Relaxed surfaces of BaSeF (C2/m)

Miller indices refer to the conventional cell with roughly a = 6.3 Å, b = 6.4 Å, c = 7.7 Å, beta = 103.6°. A slab's termination, or an adsorbate's site, needn't be the most stable one. Unless it was free, the lattice is the bulk crystal's, which may come from another functional.

A (111) slab (8 Ba, 8 F and 8 Se atoms), relaxed in r2SCAN:
24
Lattice="4.4895 0 0 -1.1749 9.3259 0 0 0 28.37" pbc="T T F"
Se 1.356 7.219 7.835
F 1.141 3.387 8.199
Ba 3.366 4.688 8.814
Ba 1.18 0.845 8.988
F 3.422 2.05 9.648
Se 2.261 7.819 9.955
Se 1.193 4.227 11.385
F 1.101 0.689 11.589
Ba 3.338 1.883 12.382
Ba -0.013 7.447 12.454
F 2.228 8.679 13.266
Se 2.143 5.076 13.391
Se 1.102 1.481 14.979
F -0.158 7.203 15.104
Ba 2.083 8.435 15.916
Ba -0.093 4.674 15.988
F 2.144 5.868 16.781
Se 2.052 2.33 16.985
Se -0.191 8.064 18.415
F -0.177 4.507 18.722
Ba 2.065 5.712 19.382
Ba -0.121 1.869 19.556
F 2.104 3.17 20.171
Se 0.714 8.664 20.535

A (110) slab (8 Ba, 8 F and 8 Se atoms), relaxed in r2SCAN:
24
Lattice="4.4895 0 0 -1.2444 7.4481 0 0 0 31.6619" pbc="T T F"
Se 2.07 3.717 7.99
F 3.388 0.105 8.139
Ba -0.111 6.24 8.157
Se 2.205 4.762 10.123
F 1.146 0.261 10.303
Ba 3.367 1.609 10.337
Ba -0.081 5.874 12.375
F 2.176 7.293 12.435
Se 1.077 2.436 12.957
Se 2.077 4.169 14.24
F -0.227 6.871 14.804
Ba 3.26 0.902 14.919
Ba -0.154 5.022 16.742
F 2.088 6.502 16.858
Se 1.029 1.755 17.422
Se 2.029 3.488 18.704
F -0.315 6.079 19.226
Ba 3.187 0.051 19.287
Ba -0.261 4.316 21.325
F 1.959 5.663 21.359
Se 0.901 1.162 21.539
F -0.282 5.82 23.523
Ba 1.973 7.133 23.505
Se 1.036 2.208 23.672

A (10-1) slab (10 Ba, 10 F and 10 Se atoms), relaxed in r2SCAN:
30
Lattice="6.3982 0 0 0 8.6233 0 0 0 27.5364" pbc="T T F"
Se 3.199 1.546 8.204
Ba 0 4.917 8.176
Se 3.199 3.927 8.39
F 1.467 6.938 8.498
F 4.931 6.938 8.498
Ba 0 0.334 8.963
Ba 3.199 6.651 10.478
Se 0 3.116 10.997
F 1.513 0.033 11.072
F 4.885 0.033 11.072
Se 0 5.467 11.313
Ba 3.199 2.067 11.556
Ba 0 8.275 13.247
Se 3.199 4.779 13.708
F 1.68 1.653 13.768
F 4.719 1.653 13.768
Se 3.199 7.15 13.828
Ba 0 3.655 14.29
Ba 3.199 1.239 15.98
Se 0 6.463 16.224
Se 0 0.191 16.539
F 1.513 3.274 16.465
F 4.885 3.274 16.465
Ba 3.199 5.278 17.059
Ba 0 2.972 18.574
F 1.467 4.992 19.038
F 4.931 4.992 19.038
Se 3.199 8.003 19.146
Se 3.199 1.761 19.332
Ba 0 7.013 19.361

A (021) slab (10 Ba, 10 F and 10 Se atoms), relaxed in r2SCAN:
30
Lattice="6.2998 0 0 1.3762 8.0069 0 0 0 29.2996" pbc="T T F"
Ba 1.448 2.715 8.284
Se 4.666 3.84 8.273
F 2.985 0.797 8.835
F 0.15 0.722 9.003
Se 6.141 5.553 9.048
Ba 3.046 6.744 9.669
Ba 4.634 1.308 10.762
Se 1.537 2.523 11.494
F 1.392 7.403 11.661
F 4.515 7.331 11.776
Se 3.006 4.292 12.058
Ba 6.194 5.401 12.591
Ba 1.492 0.044 13.801
Se 4.704 1.231 14.229
F 4.54 6.123 14.585
F 1.362 6.057 14.714
Se 6.122 2.941 15.07
Ba 3.034 4.128 15.499
Ba 6.008 6.778 16.708
Se 2.896 7.887 17.242
F 1.387 4.848 17.524
F 4.51 4.776 17.639
Se 2.989 1.649 17.806
Ba 6.192 2.864 18.537
Ba 2.857 5.435 19.631
F 4.376 3.451 20.297
Se 6.061 6.626 20.252
F 1.541 3.375 20.465
Se 6.159 0.333 21.027
Ba 3.078 1.457 21.016
